Relaxed point defects in Dy3TaO7 (C2221)

Each is one defect in a periodic cell, named by the atoms that it adds and removes. Nearby atoms may have rearranged, and its site needn't be the most stable one. Unless it was free, the lattice is the bulk crystal's, which may come from another functional.

O in place of one Dy atom (Dy17O43Ta6, charge -3), loosely relaxed in r2SCAN:
66
Lattice="3.7556 -5.2372 -7.4141 3.7556 5.2372 -7.4141 7.5111 0 7.4141" pbc="T T T"
Dy 7.214 -0.023 -11.17
Dy 5.496 -2.45 -9.276
O 7.539 -1.34 -9.337
O 11.287 -0.761 -9.291
O 7.477 1.44 -9.262
Dy 5.717 2.836 -9.274
O 5.165 1.274 -7.716
O 9.646 1.241 -7.631
Dy 7.714 -0.004 -7.48
Ta 11.249 -0.02 -7.444
O 9.652 -1.293 -7.288
O 5.048 -1.448 -7.169
O 6.334 3.783 -7.123
O 3.678 -4.238 -5.834
Dy 5.779 -2.886 -5.638
Dy 9.287 -2.828 -5.641
O 7.481 -1.539 -5.622
O 3.762 0.602 -5.589
O 11.246 0.743 -5.6
O 7.54 1.284 -5.586
Dy 5.498 2.382 -5.607
Dy 9.506 2.423 -5.571
O 3.788 3.545 -5.216
O 3.75 -3.152 -4.779
O 9.825 -1.308 -4.066
O 12.725 -1.276 -3.952
O 2.207 -1.199 -3.987
O 6.286 3.768 -4.039
O 9.079 3.952 -3.965
O 5.342 -1.296 -3.946
Ta 3.753 -0.05 -3.739
Dy 7.319 -0.039 -3.743
Ta 11.214 0.031 -3.743
Ta 7.525 5.193 -3.74
O 8.99 -3.946 -3.557
O 6.118 -3.99 -3.455
O 5.335 1.224 -3.527
O 9.822 1.335 -3.459
O 12.724 1.296 -3.497
O 2.578 1.407 -3.391
O 11.303 -3.641 -2.246
O 11.251 3.689 -2.075
Dy 9.535 -2.455 -1.956
Dy 5.497 -2.5 -1.894
O 7.497 -1.389 -1.934
O 3.788 -0.798 -1.896
O 11.226 -0.682 -1.902
O 7.542 1.43 -1.913
Dy 5.774 2.744 -1.931
Dy 9.287 2.817 -1.792
O 8.686 -3.842 -0.438
O 2.622 1.395 -0.382
O 5.398 1.23 -0.253
O 9.819 1.334 -0.217
Ta 3.814 -0.044 -0.047
Dy 7.428 -0.042 -0.033
Ta 11.238 -0.022 -0.043
O 5.398 -1.303 0.153
O 9.719 -1.306 0.15
O 8.694 3.816 0.389
Dy 9.241 -2.797 1.738
O 7.509 -1.519 1.801
O 3.782 0.658 1.807
O 7.511 1.293 1.845
Dy 9.534 2.402 1.899
Dy 7.343 -0.081 3.714

O in place of one Dy atom (Dy17O43Ta6, charge -5), loosely relaxed in r2SCAN:
66
Lattice="3.7556 -5.2372 -7.4141 3.7556 5.2372 -7.4141 7.5111 0 7.4141" pbc="T T T"
Dy 7.604 0.027 -11.065
O 11.225 -0.651 -9.397
Dy 5.953 2.762 -9.385
Dy 5.548 -2.464 -9.275
O 7.504 -1.443 -9.233
O 7.482 1.263 -9.25
O 5.099 1.37 -7.775
O 5.989 -3.993 -7.623
Ta 11.24 0.05 -7.552
Ta 3.792 0.014 -7.431
Dy 7.782 -0.001 -7.44
O 9.703 1.22 -7.418
O 5.941 3.918 -7.442
O 9.734 -1.318 -7.304
O 5.193 -1.316 -7.186
O 3.779 3.737 -5.764
O 3.767 -3.912 -5.663
Dy 9.314 -2.803 -5.687
O 7.594 -4.214 -5.631
Dy 5.792 -2.802 -5.587
O 11.476 0.564 -5.629
O 3.746 0.734 -5.603
O 7.469 1.256 -5.573
Dy 5.594 2.534 -5.644
Dy 9.365 2.612 -5.624
O 7.481 3.919 -5.592
O 7.578 -1.45 -5.526
O 5.229 -1.209 -4.158
O 10.155 -1.482 -4.116
O 2.442 -1.409 -4.061
Ta 7.427 5.13 -3.967
O 12.95 -1.292 -3.908
Ta 11.361 -0.005 -3.77
O 5.798 3.888 -3.823
O 9.166 3.929 -3.777
O 5.97 -4.105 -3.73
Dy 7.144 -0.077 -3.735
Ta 3.761 -0.036 -3.691
O 8.993 -4.011 -3.565
O 12.846 1.298 -3.559
O 2.305 1.305 -3.52
O 5.263 1.287 -3.528
O 9.953 1.278 -3.479
Dy 9.548 -2.45 -2.023
O 7.797 -1.233 -2.015
O 11.295 -3.837 -1.913
O 11.309 -0.743 -1.895
O 3.714 -0.56 -1.855
O 7.511 1.473 -1.886
Dy 5.751 2.769 -1.877
O 11.328 3.827 -1.922
Dy 9.282 2.773 -1.848
O 8.852 -3.866 -0.414
O 9.757 1.25 -0.268
O 5.041 1.388 -0.337
Dy 7.683 -0.148 -0.11
Dy 0.34 -0.032 -0.106
O 5.553 -1.08 0.125
Ta 3.873 -0.133 0.113
O 9.778 -1.326 0.181
O 8.799 3.836 0.196
Dy 9.278 -2.887 1.762
O 7.534 1.281 1.78
Dy 9.534 2.435 1.843
O 7.542 -1.548 1.883
Dy 7.288 -0.043 3.68

O in place of one Dy atom (Dy17O43Ta6, charge -2, atomic moments summing to 0.8 μB), loosely relaxed in r2SCAN:
66
Lattice="3.7556 -5.2372 -7.4141 3.7556 5.2372 -7.4141 7.5111 0 7.4141" pbc="T T T"
Dy 7.159 -0.001 -11.041
Dy 5.482 -2.478 -9.263
O 7.526 -1.341 -9.318
O 11.283 -0.757 -9.286
O 7.468 1.454 -9.272
Dy 5.713 2.86 -9.272
O 6.399 -3.826 -7.782
O 5.126 1.304 -7.734
O 9.645 1.237 -7.636
Dy 7.742 -0.016 -7.461
Ta 11.248 -0.022 -7.44
O 9.664 -1.303 -7.279
O 5.046 -1.437 -7.153
O 6.329 3.793 -7.122
O 3.699 -4.333 -5.938
Dy 5.845 -2.883 -5.648
Dy 9.294 -2.831 -5.633
O 7.501 -1.519 -5.625
O 3.777 0.676 -5.592
O 11.227 0.745 -5.593
O 7.527 1.297 -5.599
Dy 5.542 2.368 -5.625
Dy 9.493 2.436 -5.572
O 3.794 3.672 -5.227
O 3.762 -3.3 -4.909
O 9.828 -1.316 -4.057
O 2.306 -1.261 -4.037
O 5.329 -1.316 -3.971
O 6.29 3.75 -4.043
O 9.066 3.947 -3.958
O 12.725 -1.279 -3.934
Ta 3.779 -0.054 -3.754
Dy 7.347 -0.023 -3.734
Ta 11.197 0.027 -3.734
Ta 7.508 5.189 -3.736
O 6.096 -3.997 -3.467
O 8.99 -3.957 -3.546
O 5.353 1.224 -3.538
O 9.793 1.319 -3.457
O 12.719 1.299 -3.5
O 2.573 1.412 -3.42
O 11.292 -3.654 -2.213
O 11.251 3.693 -2.098
Dy 5.507 -2.496 -1.886
Dy 9.527 -2.459 -1.945
O 7.498 -1.38 -1.939
O 3.795 -0.769 -1.9
O 11.218 -0.675 -1.89
O 7.541 1.436 -1.908
Dy 5.781 2.736 -1.927
Dy 9.292 2.814 -1.788
O 8.68 -3.831 -0.412
O 5.417 1.228 -0.245
O 9.764 1.307 -0.198
Dy 7.464 -0.027 -0.051
Ta 3.835 -0.043 -0.046
Ta 11.231 -0.021 -0.031
O 5.395 -1.309 0.152
O 9.724 -1.315 0.166
O 8.715 3.827 0.398
Dy 9.177 -2.799 1.735
O 7.502 -1.499 1.821
O 3.799 0.662 1.811
O 7.522 1.311 1.852
Dy 9.488 2.382 1.905
Dy 7.284 -0.059 3.724

O in place of one Dy atom (Dy17O43Ta6, charge -4, atomic moments summing to 0.8 μB), loosely relaxed in r2SCAN:
66
Lattice="3.7556 -5.2372 -7.4141 3.7556 5.2372 -7.4141 7.5111 0 7.4141" pbc="T T T"
Dy 7.607 -0.092 -11.224
O 11.202 -0.641 -9.391
Dy 5.847 2.864 -9.41
Dy 5.557 -2.463 -9.279
O 7.539 1.297 -9.254
O 7.491 -1.36 -9.232
O 5.199 1.325 -7.831
O 5.969 -3.992 -7.625
Ta 11.239 0.052 -7.549
Ta 3.819 0.005 -7.442
O 9.655 1.204 -7.438
O 5.915 3.922 -7.438
O 9.749 -1.332 -7.27
Dy 7.793 -0.097 -7.316
O 5.223 -1.318 -7.178
O 3.757 -3.916 -5.675
Dy 9.314 -2.829 -5.669
Dy 5.614 2.517 -5.656
O 3.792 3.752 -5.734
O 7.564 -4.219 -5.619
Dy 5.777 -2.811 -5.572
O 11.472 0.59 -5.625
O 3.787 0.752 -5.62
Dy 9.366 2.614 -5.632
O 7.481 3.915 -5.6
O 7.58 -1.462 -5.495
O 7.476 1.246 -5.537
O 5.217 -1.213 -4.151
O 10.171 -1.484 -4.116
O 2.415 -1.387 -4.065
Ta 7.421 5.12 -3.966
O 12.96 -1.298 -3.933
Ta 11.369 -0.011 -3.771
O 5.801 3.859 -3.833
O 9.154 3.932 -3.777
O 5.926 -4.13 -3.71
Dy 7.128 -0.077 -3.698
Ta 3.761 -0.021 -3.697
O 8.984 -4.013 -3.57
O 2.31 1.317 -3.536
O 5.252 1.285 -3.501
O 9.983 1.288 -3.472
O 12.905 1.271 -3.517
Dy 9.55 -2.452 -2.025
O 7.805 -1.232 -2.003
O 11.297 -3.837 -1.923
O 11.328 -0.754 -1.898
O 3.687 -0.573 -1.861
O 7.499 1.484 -1.868
Dy 5.74 2.777 -1.864
Dy 9.27 2.766 -1.852
O 11.324 3.834 -1.934
O 8.833 -3.85 -0.413
O 9.802 1.259 -0.281
O 4.99 1.415 -0.333
Dy 7.692 -0.157 -0.101
Dy 0.318 -0.007 -0.115
O 5.546 -1.058 0.118
Ta 3.857 -0.124 0.109
O 9.814 -1.322 0.191
O 8.822 3.861 0.185
Dy 9.276 -2.876 1.768
O 7.542 1.282 1.771
Dy 9.535 2.425 1.827
O 7.538 -1.539 1.868
Dy 7.284 -0.031 3.665

O in place of one Dy atom (Dy17O43Ta6, charge +2, atomic moments summing to 2.6 μB), loosely relaxed in r2SCAN:
66
Lattice="3.7556 -5.2372 -7.4141 3.7556 5.2372 -7.4141 7.5111 0 7.4141" pbc="T T T"
Dy 7.304 -0.091 -11.277
O 9.482 0.727 -11.051
Dy 5.496 -2.478 -9.265
O 7.507 -1.327 -9.263
O 11.253 -0.744 -9.258
Dy 5.819 2.862 -9.307
O 7.829 1.567 -9.075
O 9.073 1.971 -8.784
O 5.343 1.251 -7.75
O 9.47 1.293 -7.66
O 5.976 -3.937 -7.602
Ta 11.386 -0.082 -7.41
Ta 3.81 0.007 -7.402
O 5.924 3.969 -7.267
O 9.743 -1.214 -7.159
Dy 7.385 -0.216 -7.236
O 5.241 -1.319 -7.125
O 3.672 -3.905 -5.681
Dy 5.553 2.449 -5.693
Dy 9.272 -2.783 -5.555
O 11.217 0.74 -5.595
O 3.808 0.789 -5.583
O 3.803 3.764 -5.553
Dy 5.703 -2.92 -5.536
O 7.462 -1.533 -5.489
O 7.488 1.265 -5.49
Dy 9.484 2.446 -5.41
O 5.121 -1.292 -4.117
O 2.211 -1.284 -3.978
O 9.992 -1.331 -4.018
O 12.828 -1.303 -3.95
O 6.246 3.797 -4.032
O 9.123 4.051 -3.86
Dy 7.039 -0.092 -3.745
Ta 3.751 -0.023 -3.701
Ta 11.32 0.001 -3.71
O 12.968 1.25 -3.485
O 2.219 1.288 -3.497
O 8.644 -3.671 -3.365
O 5.191 1.295 -3.429
O 10.097 1.445 -3.361
O 11.21 -3.802 -1.873
Dy 9.548 -2.346 -1.862
O 3.68 -0.603 -1.864
O 7.562 1.421 -1.927
Dy 5.741 2.831 -1.853
O 11.368 3.839 -1.873
O 7.701 -0.972 -1.846
O 11.32 -0.708 -1.848
Dy 9.356 2.806 -1.832
O 8.617 -3.746 -0.372
O 5.268 1.283 -0.267
O 9.792 1.307 -0.21
Dy 0.282 -0.017 -0.039
Ta 3.823 -0.013 -0.009
Dy 7.713 0.041 0.113
O 9.84 -1.274 0.273
O 9.059 3.998 0.268
O 4.871 -1.395 0.598
Dy 9.236 -2.805 1.813
O 7.486 -1.44 1.796
O 3.789 0.78 1.869
O 7.532 1.393 1.905
Dy 9.574 2.415 1.905
Ta 3.867 0.024 3.691
Dy 7.714 -0.033 3.688

O in place of one Ta atom (Dy18O43Ta5, charge +1, atomic moments summing to 1.8 μB), loosely relaxed in r2SCAN:
66
Lattice="3.7556 -5.2372 -7.4141 3.7556 5.2372 -7.4141 7.5111 0 7.4141" pbc="T T T"
Dy 7.216 0.104 -11.105
Dy 5.511 -2.371 -9.253
O 7.527 -1.364 -9.307
O 11.262 -0.622 -9.297
Dy 5.738 2.869 -9.321
O 7.433 1.408 -9.247
O 5.459 -4.012 -7.668
O 5.021 1.514 -7.679
O 9.744 1.354 -7.606
Ta 11.201 0.024 -7.456
Ta 3.809 0.049 -7.388
Dy 7.637 -0.043 -7.395
O 9.684 -1.282 -7.273
Dy 14.801 0.073 -7.337
O 5.351 -1.164 -7.204
O 6.39 3.755 -7.131
O 7.604 -4.257 -5.577
Dy 5.747 -2.845 -5.626
Dy 9.329 -2.788 -5.581
O 7.534 -1.492 -5.554
O 3.808 3.819 -5.583
O 3.64 -3.81 -5.465
O 3.74 0.664 -5.543
O 11.179 0.713 -5.537
O 7.474 1.271 -5.546
Dy 5.478 2.349 -5.516
Dy 9.436 2.348 -5.403
O 6.341 3.821 -4.107
O 5.271 -1.307 -4.03
O 9.861 -1.344 -3.99
O 2.094 -1.142 -3.992
O 12.767 -1.222 -3.927
O 9.094 3.977 -3.886
Dy 7.22 -0.157 -3.787
Ta 11.205 0.017 -3.684
Ta 3.717 -0.017 -3.595
O 6.013 -4.002 -3.473
O 9.087 -3.936 -3.455
O 5.295 1.269 -3.496
O 12.701 1.357 -3.477
O 2.518 1.472 -3.369
O 9.757 1.31 -3.329
Dy 5.747 3.002 -2.066
O 3.759 -0.973 -1.994
Dy 5.448 -2.486 -1.9
Dy 9.511 -2.415 -1.868
O 11.296 -3.772 -1.849
O 7.504 -1.397 -1.842
O 11.247 -0.718 -1.84
Dy 9.255 2.874 -1.772
O 7.373 1.433 -1.709
O 11.189 3.894 -1.747
O 6.177 1.189 -0.807
O 8.963 -3.948 -0.234
O 9.728 1.279 -0.208
Dy 7.85 -0.07 0.102
O 3.74 -0.68 0.246
O 4.906 -1.392 0.348
O 9.833 -1.317 0.257
O 8.846 3.915 0.33
O 7.383 -1.496 1.75
Dy 9.186 -2.754 1.866
O 7.583 1.323 1.93
Dy 9.55 2.447 1.925
Ta 3.799 0.105 3.527
Dy 7.348 -0.077 3.696

O in place of one Ta atom (Dy18O43Ta5, charge +3, atomic moments summing to 1.8 μB), loosely relaxed in r2SCAN:
66
Lattice="3.7556 -5.2372 -7.4141 3.7556 5.2372 -7.4141 7.5111 0 7.4141" pbc="T T T"
Dy 7.181 0.056 -11.111
Dy 5.468 -2.38 -9.275
O 7.47 -1.377 -9.314
O 11.298 -0.604 -9.308
O 7.474 1.392 -9.295
Dy 5.74 2.783 -9.329
O 5.239 1.349 -7.609
O 9.688 1.367 -7.56
O 5.743 -4.177 -7.511
Ta 11.172 0.022 -7.459
Dy 7.509 -0.038 -7.429
O 9.67 -1.278 -7.302
Ta 3.835 0.001 -7.339
Dy 14.699 -0.001 -7.336
O 5.756 4.116 -7.259
O 5.292 -1.334 -7.185
Dy 9.365 -2.818 -5.629
O 7.408 1.288 -5.557
O 3.642 -3.819 -5.527
Dy 5.826 -2.851 -5.498
O 7.548 -1.48 -5.518
O 3.709 0.665 -5.514
O 11.174 0.712 -5.525
Dy 5.431 2.381 -5.507
O 3.74 3.808 -5.506
Dy 9.344 2.17 -5.333
O 6.393 3.808 -4.129
O 9.963 -1.438 -4.028
O 5.236 -1.318 -3.998
O 2.084 -1.23 -3.997
O 12.767 -1.284 -3.876
O 9.201 3.934 -3.933
Dy 7.168 -0.138 -3.767
Ta 11.195 -0.037 -3.674
O 6.137 -3.98 -3.487
O 9.164 -3.965 -3.454
Ta 3.68 -0.063 -3.547
O 5.184 1.296 -3.481
O 12.718 1.308 -3.504
O 9.671 1.199 -3.332
O 2.291 1.304 -3.342
Dy 5.726 3.067 -2.084
Dy 5.5 -2.542 -1.929
Dy 9.494 -2.437 -1.866
O 7.522 -1.346 -1.891
O 3.776 -1.007 -1.916
O 11.24 -0.709 -1.815
O 7.386 1.518 -1.76
Dy 9.287 2.905 -1.841
O 11.207 3.899 -1.766
O 11.261 -3.754 -1.738
O 6.208 1.253 -0.859
O 9.86 1.338 -0.272
O 8.92 -3.92 -0.216
Dy 7.954 0.087 -0.08
O 2.782 -0.036 0.006
O 9.808 -1.285 0.292
O 8.875 3.947 0.318
O 6.122 -1.216 0.734
O 7.237 -1.518 1.456
O 3.953 0.9 1.809
Dy 9.259 -2.814 1.852
O 7.606 1.248 1.871
Dy 9.526 2.421 1.929
Ta 3.904 0.058 3.499
Dy 7.476 0.162 3.912

O in place of one Ta atom (Dy18O43Ta5, charge -1, atomic moments summing to 1.8 μB), loosely relaxed in r2SCAN:
66
Lattice="3.7556 -5.2372 -7.4141 3.7556 5.2372 -7.4141 7.5111 0 7.4141" pbc="T T T"
Dy 7.237 0.022 -11.1
O 7.52 -1.401 -9.264
O 11.261 -0.673 -9.293
Dy 5.751 2.867 -9.304
Dy 5.504 -2.505 -9.176
O 7.456 1.411 -9.236
O 5.089 1.399 -7.713
O 9.685 1.32 -7.569
O 5.726 -3.985 -7.529
Ta 11.246 -0.01 -7.451
Ta 3.799 0.015 -7.357
Dy 7.706 -0.027 -7.41
O 9.684 -1.334 -7.274
O 5.72 3.982 -7.292
O 5.206 -1.292 -7.125
Dy 5.775 -2.866 -5.565
O 11.226 0.683 -5.552
O 7.48 1.386 -5.575
Dy 5.471 2.467 -5.612
O 7.537 -4.302 -5.513
O 3.693 -3.864 -5.503
Dy 9.251 -2.778 -5.537
O 7.52 -1.423 -5.544
O 3.758 0.702 -5.534
O 3.716 3.784 -5.484
Dy 9.515 2.353 -5.432
O 2.259 -1.269 -4.048
O 5.297 -1.294 -3.961
O 9.894 -1.341 -3.988
O 6.197 3.848 -4.039
O 9.018 3.961 -3.961
O 12.775 -1.293 -3.877
Dy 7.204 -0.014 -3.722
Ta 11.266 -0.008 -3.674
Ta 3.72 -0.066 -3.58
O 9.035 -3.95 -3.457
O 5.26 1.27 -3.469
O 12.778 1.295 -3.513
O 6.008 -3.991 -3.418
O 2.42 1.353 -3.364
O 9.897 1.363 -3.394
Dy 5.794 2.878 -2.014
O 11.237 -3.776 -1.923
Dy 5.458 -2.491 -1.896
Dy 9.521 -2.425 -1.89
O 7.503 -1.362 -1.89
O 3.751 -0.957 -1.923
O 7.497 1.478 -1.867
O 11.202 3.887 -1.891
O 11.257 -0.71 -1.828
Dy 9.234 2.826 -1.792
O 8.846 -3.9 -0.303
O 5.479 1.105 -0.192
O 9.743 1.296 -0.194
Dy 0.175 0.035 0
O 4.665 0.003 -0.023
Dy 7.798 -0.002 -0.007
O 9.763 -1.291 0.216
O 5.459 -1.105 0.155
O 8.804 3.876 0.344
Dy 9.227 -2.806 1.81
O 7.457 -1.498 1.806
O 7.525 1.34 1.876
Dy 9.524 2.41 1.948
Ta 3.749 0.059 3.555
Dy 7.267 -0.018 3.701

O in place of one Ta atom (Dy18O43Ta5, charge -3), loosely relaxed in r2SCAN:
66
Lattice="3.7556 -5.2372 -7.4141 3.7556 5.2372 -7.4141 7.5111 0 7.4141" pbc="T T T"
Dy 7.358 0.039 -11.118
Dy 5.73 2.833 -9.386
O 7.59 -1.414 -9.274
O 11.28 -0.694 -9.296
Dy 5.536 -2.429 -9.161
O 7.416 1.373 -9.217
O 4.873 1.544 -7.791
O 9.768 1.329 -7.636
O 5.665 -3.806 -7.532
Ta 11.264 0.007 -7.481
Dy 4.004 -5.087 -7.429
Dy 7.73 -0.066 -7.405
Ta 3.766 0.043 -7.391
O 6.02 3.777 -7.252
O 9.689 -1.221 -7.221
O 5.356 -1.067 -7.159
Dy 9.284 -2.851 -5.65
Dy 5.789 -2.814 -5.604
O 7.546 -1.459 -5.555
O 11.235 0.711 -5.578
Dy 5.487 2.393 -5.556
O 3.794 3.82 -5.59
O 7.525 -4.232 -5.477
O 3.691 -3.82 -5.522
O 3.761 0.703 -5.546
O 7.473 1.283 -5.536
Dy 9.485 2.387 -5.463
O 2.151 -1.193 -4.072
O 5.251 -1.309 -3.974
O 9.859 -1.253 -3.982
O 6.206 3.825 -4.047
O 12.835 -1.254 -3.914
O 9.045 3.987 -3.947
Dy 7.192 -0.09 -3.746
Ta 11.304 0.006 -3.716
Ta 3.688 -0.04 -3.586
O 12.887 1.293 -3.584
O 5.263 1.232 -3.458
O 5.923 -4.035 -3.423
O 9.012 -3.944 -3.428
O 2.487 1.436 -3.353
O 10.17 1.509 -3.341
O 7.655 1.465 -2.145
O 11.252 -3.719 -1.983
O 3.69 -0.936 -1.96
Dy 5.387 -2.46 -1.857
Dy 9.511 -2.395 -1.902
O 11.291 -0.706 -1.854
O 7.433 -1.378 -1.832
Dy 5.828 2.696 -1.835
Dy 9.28 2.851 -1.793
O 11.257 3.97 -1.816
O 8.964 -3.941 -0.293
O 5.817 1.312 -0.152
O 9.647 1.275 -0.173
Dy 7.611 0.146 -0.044
O 4.682 -1.796 0.247
O 9.876 -1.354 0.204
O 8.767 3.836 0.348
O 3.612 -0.874 0.551
O 7.384 -1.461 1.632
Dy 9.2 -2.776 1.785
Dy 9.56 2.428 1.932
O 7.602 1.382 2.021
Ta 3.705 0.051 3.539
Dy 7.249 0.022 3.721

O in place of one Ta atom (Dy18O43Ta5, charge -5), loosely relaxed in r2SCAN:
66
Lattice="3.7556 -5.2372 -7.4141 3.7556 5.2372 -7.4141 7.5111 0 7.4141" pbc="T T T"
Dy 7.218 -0.013 -11.102
O 11.239 -0.7 -9.295
O 7.499 1.446 -9.282
Dy 5.777 2.867 -9.284
O 7.476 -1.383 -9.238
Dy 5.453 -2.494 -9.114
O 5.124 1.254 -7.807
O 9.663 1.267 -7.612
O 5.697 -3.813 -7.505
Ta 11.212 0.015 -7.476
Dy 7.713 0.057 -7.434
O 5.646 3.807 -7.33
O 9.641 -1.209 -7.237
O 5.05 -1.287 -7.035
Dy 9.206 -2.87 -5.715
Dy 5.473 2.513 -5.687
O 7.479 -4.351 -5.569
O 7.485 -1.435 -5.625
O 11.249 0.691 -5.574
O 3.721 0.795 -5.558
O 7.463 1.354 -5.569
O 3.717 -3.91 -5.477
Dy 5.75 -2.838 -5.544
Dy 9.536 2.487 -5.493
O 3.679 3.786 -5.476
O 2.561 -1.411 -4.117
O 9.893 -1.322 -4.075
O 6.072 3.958 -4.056
Ta 7.437 -5.142 -3.889
O 12.772 -1.305 -3.877
O 5.325 -1.238 -3.918
O 8.969 3.998 -3.918
Dy 7.191 -0.012 -3.817
Ta 11.245 0.005 -3.703
O 9.027 -3.915 -3.51
Ta 3.734 -0.026 -3.549
O 5.238 1.32 -3.487
O 12.816 1.253 -3.516
O 2.28 1.291 -3.38
O 9.997 1.405 -3.351
O 6.135 -3.847 -3.32
O 7.59 1.542 -2.125
O 7.536 -1.262 -2.007
O 11.175 -3.737 -1.86
Dy 9.465 -2.365 -1.934
O 3.721 -0.786 -1.864
Dy 5.766 2.805 -1.887
O 11.232 3.94 -1.9
O 11.208 -0.725 -1.844
Dy 9.261 2.913 -1.844
Dy 5.442 -2.323 -1.72
O 8.752 -3.819 -0.355
Dy 7.548 0.289 -0.221
O 5.727 1.424 -0.247
O 9.718 1.38 -0.234
Dy 0.35 0.016 0.018
Ta 11.212 0.028 0.056
O 6.075 -1.338 0.203
O 9.675 -1.256 0.201
O 8.771 3.879 0.333
O 4.613 -1.64 0.412
Dy 9.239 -2.804 1.801
O 7.53 1.343 1.896
Dy 9.499 2.404 1.943
O 7.588 -1.606 2.345
Dy 7.215 0.064 3.73

O in place of one Ta atom (Dy18O43Ta5, charge +2, atomic moments summing to 0.9 μB), loosely relaxed in r2SCAN:
66
Lattice="3.7556 -5.2372 -7.4141 3.7556 5.2372 -7.4141 7.5111 0 7.4141" pbc="T T T"
Dy 7.21 0.06 -11.12
Dy 5.46 -2.386 -9.289
O 7.478 -1.374 -9.308
O 11.259 -0.625 -9.307
O 7.478 1.406 -9.291
Dy 5.752 2.792 -9.339
O 9.681 1.323 -7.571
O 5.205 1.364 -7.635
O 5.739 -4.158 -7.525
Ta 11.171 0.004 -7.462
Ta 3.813 0.003 -7.351
Dy 7.547 -0.03 -7.43
Dy 14.717 -0.001 -7.368
O 9.681 -1.307 -7.296
O 5.753 4.124 -7.284
O 5.274 -1.337 -7.191
Dy 9.342 -2.837 -5.637
O 7.431 1.325 -5.582
O 3.656 -3.835 -5.546
Dy 5.809 -2.826 -5.489
O 7.546 -1.459 -5.539
O 3.735 0.651 -5.518
O 11.187 0.706 -5.538
Dy 5.433 2.376 -5.524
O 3.74 3.803 -5.531
Dy 9.391 2.249 -5.383
O 6.311 3.845 -4.136
O 9.96 -1.433 -4.042
O 5.279 -1.302 -3.973
O 2.153 -1.232 -4
O 12.78 -1.274 -3.887
O 9.113 3.931 -3.865
Dy 7.209 -0.118 -3.771
Ta 11.199 -0.029 -3.688
O 9.129 -3.965 -3.481
Ta 3.714 -0.06 -3.543
O 5.249 1.288 -3.506
O 12.726 1.313 -3.516
O 6.116 -3.958 -3.449
O 9.702 1.222 -3.337
O 2.411 1.354 -3.326
Dy 5.72 3.036 -2.082
Dy 5.516 -2.498 -1.87
Dy 9.511 -2.443 -1.89
O 7.543 -1.357 -1.908
O 3.799 -0.99 -1.893
O 11.266 -3.786 -1.811
O 11.244 -0.713 -1.83
Dy 9.264 2.865 -1.81
O 11.192 3.869 -1.791
O 7.373 1.475 -1.743
O 6.17 1.211 -0.86
O 8.918 -3.935 -0.249
O 9.823 1.307 -0.242
O 2.792 -0.018 -0.007
Dy 7.879 -0.005 -0.012
O 9.808 -1.306 0.265
O 8.879 3.93 0.312
O 6.128 -1.144 0.865
O 7.344 -1.488 1.69
Dy 9.235 -2.803 1.838
O 3.885 0.929 1.82
O 7.6 1.3 1.901
Dy 9.532 2.41 1.931
Ta 3.848 0.065 3.504
Dy 7.357 0.058 3.808

O in place of one Ta atom (Dy18O43Ta5, charge -2, atomic moments summing to 0.9 μB), loosely relaxed in r2SCAN:
66
Lattice="3.7556 -5.2372 -7.4141 3.7556 5.2372 -7.4141 7.5111 0 7.4141" pbc="T T T"
Dy 7.34 0.036 -11.111
Dy 5.696 2.794 -9.379
O 7.593 -1.428 -9.288
O 11.272 -0.693 -9.279
Dy 5.535 -2.45 -9.166
O 7.417 1.363 -9.177
O 4.925 1.57 -7.703
O 9.782 1.38 -7.607
O 5.589 -3.846 -7.537
Ta 11.252 0.013 -7.466
Dy 3.835 -5.023 -7.44
Dy 7.708 -0.097 -7.399
Ta 3.776 0.038 -7.397
O 9.694 -1.206 -7.202
O 5.364 -1.079 -7.172
O 6.164 3.891 -7.152
Dy 9.271 -2.878 -5.654
Dy 5.772 -2.858 -5.609
O 7.532 -1.513 -5.557
O 11.253 0.73 -5.572
O 3.825 3.81 -5.6
O 7.513 -4.335 -5.506
O 3.665 -3.808 -5.489
O 3.742 0.675 -5.539
O 7.495 1.27 -5.546
Dy 5.474 2.338 -5.506
Dy 9.502 2.37 -5.407
O 2.085 -1.171 -4.055
O 6.283 3.784 -4.074
O 5.25 -1.32 -3.993
O 9.825 -1.216 -3.982
O 12.827 -1.251 -3.934
O 9.086 4.005 -3.92
Dy 7.205 -0.127 -3.752
Ta 11.3 -0.004 -3.719
Ta 3.68 -0.067 -3.606
O 12.891 1.294 -3.557
O 5.26 1.211 -3.467
O 5.923 -4.05 -3.422
O 8.983 -3.909 -3.447
O 10.196 1.541 -3.352
O 2.508 1.429 -3.345
O 7.665 1.451 -2.138
O 11.238 -3.703 -2.029
O 3.684 -1.021 -1.997
Dy 5.403 -2.511 -1.885
Dy 9.503 -2.388 -1.906
O 11.297 -0.692 -1.857
O 7.419 -1.386 -1.827
Dy 5.826 2.681 -1.835
Dy 9.284 2.857 -1.793
O 11.265 3.979 -1.78
O 9.013 -3.965 -0.288
O 5.786 1.298 -0.163
O 9.673 1.276 -0.191
Dy 7.625 0.151 -0.057
O 9.892 -1.353 0.215
O 4.639 -1.583 0.341
O 3.622 -0.701 0.27
O 8.775 3.848 0.353
O 7.363 -1.464 1.6
Dy 9.19 -2.755 1.797
Dy 9.566 2.434 1.92
O 7.606 1.38 2
Ta 3.726 0.04 3.574
Dy 7.305 0.009 3.706
